Relaxed surfaces of Ba2Pt2In (C2/c)

Miller indices refer to the conventional cell with roughly a = 10.7 Å, b = 6.4 Å, c = 8.6 Å, beta = 102.7°. A slab's termination, or an adsorbate's site, needn't be the most stable one. Unless it was free, the lattice is the bulk crystal's, which may come from another functional.

A (11-1) slab (8 Ba, 4 In and 8 Pt atoms), relaxed in r2SCAN:
20
Lattice="6.1615 0 0 1.297 9.3892 0 0 0 24.1438" pbc="T T F"
Ba 2.732 5.924 7.965
In 1.564 0.07 8.06
Ba 4.641 1.56 8.677
Pt 1.758 2.71 8.921
Pt 4.603 7.992 9.616
Pt 7.264 8.006 9.626
Ba 5.964 4.984 10.343
Pt 3.009 4.069 10.859
Ba 1.546 1.021 11.494
In 2.879 6.772 11.458
In 4.579 2.617 12.686
Ba 5.913 8.368 12.65
Pt 4.45 5.32 13.285
Ba 1.494 4.405 13.801
Pt 0.194 1.383 14.518
Pt 2.855 1.397 14.528
Pt 5.701 6.679 15.222
Ba 2.817 7.829 15.467
In 5.895 9.319 16.084
Ba 4.726 3.465 16.179

A (11-1) slab with OH added as an adsorbate (8 Ba, 1 H, 4 In, 1 O and 8 Pt atoms), relaxed in r2SCAN with the first 10 atoms held:
22
Lattice="6.1615 0 0 1.297 9.3892 0 0 0 24.1438" pbc="T T F"
Ba 2.732 5.924 6.715
In 1.564 0.07 6.81
Ba 4.641 1.56 7.427
Pt 1.758 2.71 7.671
Pt 4.603 7.992 8.366
Pt 7.264 8.006 8.376
Ba 5.964 4.984 9.093
Pt 3.009 4.069 9.609
Ba 1.546 1.021 10.244
In 2.879 6.772 10.208
In 4.563 2.617 11.44
Ba 5.918 8.402 11.404
Pt 4.485 5.316 11.974
Ba 1.497 4.386 12.67
Pt 2.806 1.357 13.234
Pt 6.323 1.358 13.22
Pt 5.639 6.755 13.915
Ba 2.764 7.637 14.343
In 5.859 9.363 14.822
Ba 4.502 3.604 14.949
O 2.428 5.05 15.123
H 1.654 5.157 15.687

A (11-1) slab with O2H added as an adsorbate (8 Ba, 1 H, 4 In, 2 O and 8 Pt atoms), relaxed in r2SCAN with the first 10 atoms held:
23
Lattice="6.1615 0 0 1.297 9.3892 0 0 0 24.1438" pbc="T T F"
Ba 2.732 5.924 6.715
In 1.564 0.07 6.81
Ba 4.641 1.56 7.427
Pt 1.758 2.71 7.671
Pt 4.603 7.992 8.366
Pt 7.264 8.006 8.376
Ba 5.964 4.984 9.093
Pt 3.009 4.069 9.609
Ba 1.546 1.021 10.244
In 2.879 6.772 10.208
Ba 5.922 8.415 11.393
In 4.56 2.633 11.452
Pt 4.465 5.334 11.97
Ba 1.502 4.362 12.715
Pt 2.804 1.342 13.217
Pt 6.316 1.332 13.205
Pt 5.601 6.793 13.908
Ba 2.75 7.681 14.41
In 5.848 9.376 14.838
Ba 4.603 3.568 15.024
O 2.44 5.054 15.094
H 6.734 5.632 15.261
O 1.062 4.772 15.545
